Relaxed structures: monolayer phosphorene on As(0001)

The learned potential PET-MAD placed the sheet on the contact. DFT then relaxed the sheet and the contact's outer planes.

The sheet on a slab of the contact (As30P16), relaxed in r2SCAN+rVV10:
46
Lattice="-6.5733 0 0 -3.2866 -9.1731 0 0 0 29.4266" pbc="T T F"
As -4.382 -7.338 7.901
As -7.669 -5.504 7.901
As -4.382 -3.669 7.901
As -1.095 -1.835 7.901
As -4.382 0 7.901
As -8.764 -7.338 9.201
As -5.478 -5.504 9.201
As -2.191 -3.669 9.201
As -5.478 -1.835 9.201
As -2.191 0 9.201
As -6.573 -7.338 11.56
As -3.287 -5.504 11.56
As -6.573 -3.669 11.56
As -3.287 -1.835 11.56
As 0 0 11.56
As -4.382 -7.338 12.847
As -7.669 -5.504 12.847
As -4.382 -3.669 12.847
As -1.095 -1.835 12.847
As -4.382 0 12.847
As -5.6 -9.171 15.24
As -8.869 -7.337 15.216
As -5.593 -5.507 15.244
As -2.305 -3.664 15.191
As -5.583 -1.836 15.243
As -3.4 -9.163 16.525
As -6.702 -7.34 16.55
As -3.384 -5.492 16.514
As -6.713 -3.671 16.524
As -3.39 -1.851 16.538
P -9.19 -8.443 19.846
P -7.536 -5.346 19.826
P -2.619 -3.878 19.822
P -0.962 -0.776 19.843
P -5.889 -8.468 19.851
P -4.264 -5.362 19.873
P -5.888 -3.867 19.875
P -4.263 -0.753 19.851
P -5.899 -7.639 21.949
P -7.542 -6.173 21.929
P -2.612 -3.053 21.923
P -4.254 -1.585 21.948
P -0.969 -1.583 21.947
P -9.184 -7.644 21.951
P -4.253 -6.17 21.975
P -5.899 -3.055 21.975

The sheet on a slab of the contact (As40P16), relaxed in r2SCAN+rVV10:
56
Lattice="-6.5733 0 0 -3.2866 -9.1731 0 0 0 33.7341" pbc="T T F"
As -8.764 -7.338 8.26
As -5.478 -5.504 8.26
As -2.191 -3.669 8.26
As -5.478 -1.835 8.26
As -2.191 0 8.26
As -6.573 -7.338 9.56
As -3.287 -5.504 9.56
As -6.573 -3.669 9.56
As -3.287 -1.835 9.56
As 0 0 9.56
As -4.382 -7.338 11.941
As -7.669 -5.504 11.941
As -4.382 -3.669 11.941
As -1.095 -1.835 11.941
As -4.382 0 11.941
As -8.764 -7.338 13.226
As -5.478 -5.504 13.226
As -2.191 -3.669 13.226
As -5.478 -1.835 13.226
As -2.191 0 13.226
As -6.573 -7.338 15.615
As -3.287 -5.504 15.615
As -6.573 -3.669 15.615
As -3.287 -1.835 15.615
As 0 0 15.615
As -4.382 -7.338 16.901
As -7.669 -5.504 16.901
As -4.382 -3.669 16.901
As -1.095 -1.835 16.901
As -4.382 0 16.901
As -5.589 -1.826 19.246
As -5.577 -9.171 19.297
As -8.882 -7.334 19.295
As -5.579 -5.5 19.267
As -2.3 -3.669 19.293
As -6.684 -7.326 20.579
As -3.415 -5.501 20.599
As -6.671 -3.657 20.566
As -3.425 -1.835 20.574
As -0.102 -0.013 20.594
P -7.594 -8.08 23.907
P -4.323 -8.057 23.909
P -5.963 -6.574 23.908
P -2.661 -6.6 23.918
P -7.61 -3.492 23.933
P -4.307 -3.478 23.889
P -5.964 -2.011 23.884
P -2.661 -1.997 23.94
P -7.601 -8.888 26.011
P -4.313 -8.889 26.008
P -5.957 -5.776 26.014
P -2.671 -5.77 26.016
P -7.598 -4.302 26.035
P -4.315 -4.303 25.993
P -5.958 -1.184 25.985
P -2.671 -1.187 26.04
